Relaxed structures from a DFT study of gaseous Ta(NtBu)F2; name: (tert-butylimido)difluorotantalum

They can include metastable forms and fragments. An ion may have rearranged or come apart. Learned potentials proposed many of the starting structures.

The neutral form of Ta(NtBu)F2 (4 C, 2 F, 9 H, 1 N and 1 Ta atoms, doublet), relaxed in ωB97X-D3(BJ):
17
pbc="F F F"
Ta 0.634 -2.715 0.664
C 1.157 1.176 0.206
C -0.081 0.314 -0.076
C -1.264 0.783 0.784
C -0.445 0.379 -1.566
N 0.238 -1.054 0.261
H 0.957 2.232 -0.039
H 1.436 1.113 1.27
H 2.011 0.832 -0.398
H -2.145 0.149 0.601
H -1.53 1.826 0.549
H -1.01 0.718 1.853
H 0.398 0.03 -2.182
H -1.316 -0.261 -1.776
H -0.693 1.411 -1.862
F -0.162 -3.361 2.264
F 1.814 -3.572 -0.554

The cation of Ta(NtBu)F2 (4 C, 2 F, 9 H, 1 N and 1 Ta atoms, charge +1, singlet), relaxed in ωB97X-D3(BJ):
17
pbc="F F F"
Ta 0.884 -2.595 0.834
C 1.163 1.338 0.183
C 0.015 0.337 0.002
C -1.198 0.708 0.86
C -0.364 0.181 -1.476
N 0.51 -0.963 0.46
H 0.83 2.332 -0.15
H 1.46 1.415 1.24
H 2.038 1.051 -0.42
H -1.999 -0.039 0.756
H -1.594 1.682 0.534
H -0.922 0.79 1.922
H 0.505 -0.126 -2.078
H -1.167 -0.56 -1.602
H -0.726 1.146 -1.861
F -0.648 -3.293 1.585
F 1.213 -3.405 -0.789

The anion of Ta(NtBu)F2 (4 C, 2 F, 9 H, 1 N and 1 Ta atoms, charge -1, singlet), relaxed in ωB97X-D3(BJ):
17
pbc="F F F"
Ta -1.562 0.882 -2.261
C 1.471 0.73 0.345
C 0.178 -0.102 0.255
C 0.539 -1.59 0.091
C -0.638 0.084 1.548
N -0.588 0.332 -0.87
H 2.092 0.426 1.208
H 1.219 1.798 0.443
H 2.058 0.608 -0.579
H -0.383 -2.187 0.004
H 1.119 -1.733 -0.834
H 1.13 -1.965 0.947
H -0.909 1.146 1.667
H -0.074 -0.243 2.441
H -1.572 -0.497 1.484
F -3.235 1.748 -1.868
F -0.846 0.564 -4.02
